Relaxed structures from a DFT study of atomic H adsorbed on bare β-Si3N4(10-10)

They can include metastable forms and reference structures, such as a clean host or a free molecule. Learned potentials proposed many of the starting structures, and made any amorphous part.

A slab (H13N48Si36, net moment 1 μB), relaxed in r2SCAN+rVV10 with the first 48 atoms held:
97
Lattice="11.5584 0 0 -1.5723 11.451 0 0 0 23" pbc="T T F"
H 10.957 0.417 5
H 8.768 2.325 5
H 6.58 4.234 5
H 4.391 6.143 5
H 2.203 8.051 5
H 0.014 9.96 5
H 4.838 0.961 6.159
H 2.649 2.869 6.159
H 0.461 4.778 6.159
H 9.831 6.686 6.159
H 7.642 8.595 6.159
H 5.454 10.504 6.159
Si 10.872 0.317 6.477
Si 8.683 2.225 6.477
Si 6.495 4.134 6.477
Si 4.306 6.042 6.477
Si 2.118 7.951 6.477
Si -0.071 9.859 6.477
N 5.232 0.477 6.955
N 9.247 0.663 6.975
N 3.044 2.386 6.955
N 7.058 2.571 6.975
N 0.855 4.294 6.955
N 4.87 4.48 6.975
N 10.225 6.203 6.955
N 2.681 6.388 6.975
N 8.037 8.111 6.955
N 0.493 8.297 6.975
N 5.848 10.02 6.955
N 9.863 10.205 6.975
N 0.355 1.511 7.179
N 9.725 3.42 7.179
N 7.536 5.328 7.179
N 5.348 7.237 7.179
N 3.159 9.145 7.179
N 0.971 11.054 7.179
Si 1.998 1.187 7.629
Si -0.191 3.095 7.629
Si 9.18 5.003 7.629
Si 6.991 6.912 7.629
Si 4.803 8.82 7.629
Si 2.614 10.729 7.629
Si 6.138 1.516 7.997
Si 3.95 3.425 7.997
Si 1.761 5.333 7.997
Si -0.427 7.242 7.997
Si 8.943 9.15 7.997
Si 6.754 11.059 7.997
N 7.263 0.599 8.921
N 5.077 2.53 8.905
N 2.896 4.428 8.923
N 0.685 6.325 8.922
N 10.068 8.229 8.911
N 7.878 10.158 8.921
N 2.8 10.891 9.347
N 2.008 1.15 9.439
N -0.048 3.217 9.357
N 7.11 7.044 9.365
N 4.884 8.89 9.386
N 9.122 4.92 9.474
Si 6.201 8.189 10.348
Si 3.925 10.038 10.314
Si 3.426 0.489 10.402
Si 1.187 2.466 10.37
Si 10.632 4.336 10.392
Si 8.351 6.341 10.4
Si 7.394 0.777 10.627
Si 5.187 2.609 10.651
Si 2.956 4.5 10.682
Si 0.768 6.461 10.691
Si 10.208 8.351 10.672
Si 7.991 10.222 10.673
Si 8.069 3.716 10.798
N 6.955 2.452 10.885
N 9.729 10.045 10.938
Si -0.699 11.268 10.911
N 4.683 4.261 11.046
N 2.503 6.182 11.024
N 0.342 8.114 11.044
N 9.054 0.441 11.075
Si 3.565 7.42 11.151
N 0.184 1.306 11.324
Si 10.135 1.65 11.304
N 9.592 3.203 11.336
N 7.367 5.158 11.344
Si 5.751 5.472 11.266
N 5.186 7.032 11.332
N 0.848 10.826 11.33
N 4.862 11.034 11.332
N 4.317 1.448 11.359
N 2.048 3.369 11.389
N -0.165 5.333 11.389
N 9.203 7.286 11.375
N 3.003 8.962 11.366
N 6.965 9.177 11.387
Si 1.324 9.249 11.865
H 5.359 10.493 12.038

A slab (H13N48Si36, net moment 1 μB), relaxed in r2SCAN+rVV10 with the first 48 atoms held:
97
Lattice="11.5584 0 0 -1.5723 11.451 0 0 0 23" pbc="T T F"
H 10.957 0.417 5
H 8.768 2.325 5
H 6.58 4.234 5
H 4.391 6.143 5
H 2.203 8.051 5
H 0.014 9.96 5
H 4.838 0.961 6.159
H 2.649 2.869 6.159
H 0.461 4.778 6.159
H 9.831 6.686 6.159
H 7.642 8.595 6.159
H 5.454 10.504 6.159
Si 10.872 0.317 6.477
Si 8.683 2.225 6.477
Si 6.495 4.134 6.477
Si 4.306 6.042 6.477
Si 2.118 7.951 6.477
Si -0.071 9.859 6.477
N 5.232 0.477 6.955
N 9.247 0.663 6.975
N 3.044 2.386 6.955
N 7.058 2.571 6.975
N 0.855 4.294 6.955
N 4.87 4.48 6.975
N 10.225 6.203 6.955
N 2.681 6.388 6.975
N 8.037 8.111 6.955
N 0.493 8.297 6.975
N 5.848 10.02 6.955
N 9.863 10.205 6.975
N 0.355 1.511 7.179
N 9.725 3.42 7.179
N 7.536 5.328 7.179
N 5.348 7.237 7.179
N 3.159 9.145 7.179
N 0.971 11.054 7.179
Si 1.998 1.187 7.629
Si -0.191 3.095 7.629
Si 9.18 5.003 7.629
Si 6.991 6.912 7.629
Si 4.803 8.82 7.629
Si 2.614 10.729 7.629
Si 6.138 1.516 7.997
Si 3.95 3.425 7.997
Si 1.761 5.333 7.997
Si -0.427 7.242 7.997
Si 8.943 9.15 7.997
Si 6.754 11.059 7.997
N 7.271 0.613 8.932
N 5.057 2.503 8.927
N 2.882 4.411 8.926
N 0.701 6.337 8.932
N 10.086 8.248 8.915
N 7.883 10.164 8.915
N 7.127 7.04 9.345
N -0.086 3.218 9.363
N 9.238 5.072 9.39
N 4.889 8.867 9.389
N 2.749 10.829 9.363
N 1.942 1.101 9.467
Si 10.534 4.354 10.339
Si 3.998 10.055 10.338
Si 3.429 0.495 10.385
Si 1.139 2.49 10.386
Si 8.298 6.245 10.353
Si 6.177 8.095 10.352
Si 7.322 0.665 10.687
Si 5.136 2.63 10.694
Si 3.003 4.492 10.691
Si 0.759 6.388 10.687
Si 10.135 8.349 10.655
Si 7.987 10.22 10.655
Si -0.719 11.31 10.821
N 9.734 10.054 10.916
N 6.862 2.338 11.043
N 2.48 6.159 11.042
N 9.037 0.408 11.075
Si 7.917 3.591 11.143
N 4.686 4.266 11.079
Si 3.591 7.364 11.141
N 0.273 8.051 11.075
N 0.158 1.315 11.332
Si 10.1 1.629 11.274
N 9.534 3.186 11.313
N 7.334 5.118 11.34
N 5.183 6.992 11.338
N 2.97 8.91 11.312
Si 1.35 9.259 11.272
N 0.82 10.818 11.328
N 4.218 1.475 11.388
N 1.998 3.412 11.386
N -0.259 5.33 11.393
N 9.123 7.267 11.367
N 7.073 9.054 11.366
N 4.855 10.951 11.392
Si 5.692 5.407 11.85
H 5.628 5.329 13.319
